Relaxed structures from a DFT study of rutile TiO2; (110) film strained 50% of the way to the lattice of RuO2

They can include metastable forms, forms that only their symmetry keeps from distorting, and reference structures, such as a clean host or a free molecule. Many lattices were held, and may come from another functional. Learned potentials proposed many of the starting structures, and made any amorphous part.

A crystal, started in the rutile structure (TiO2), relaxed in r2SCAN+rVV10 while clamped as a (110) film:
{"group": "Cmm2", "cell": {"a": 6.399, "b": 6.434, "c": 3.028}, "sites": [["O", "4d", 0.1955, 0.5, 0.4932], ["O", "4e", 0, 0.1958, 0.9935], ["Ti", "2a", 0, 0, 0.518], ["Ti", "2b", 0, 0.5, 0.0098]]}
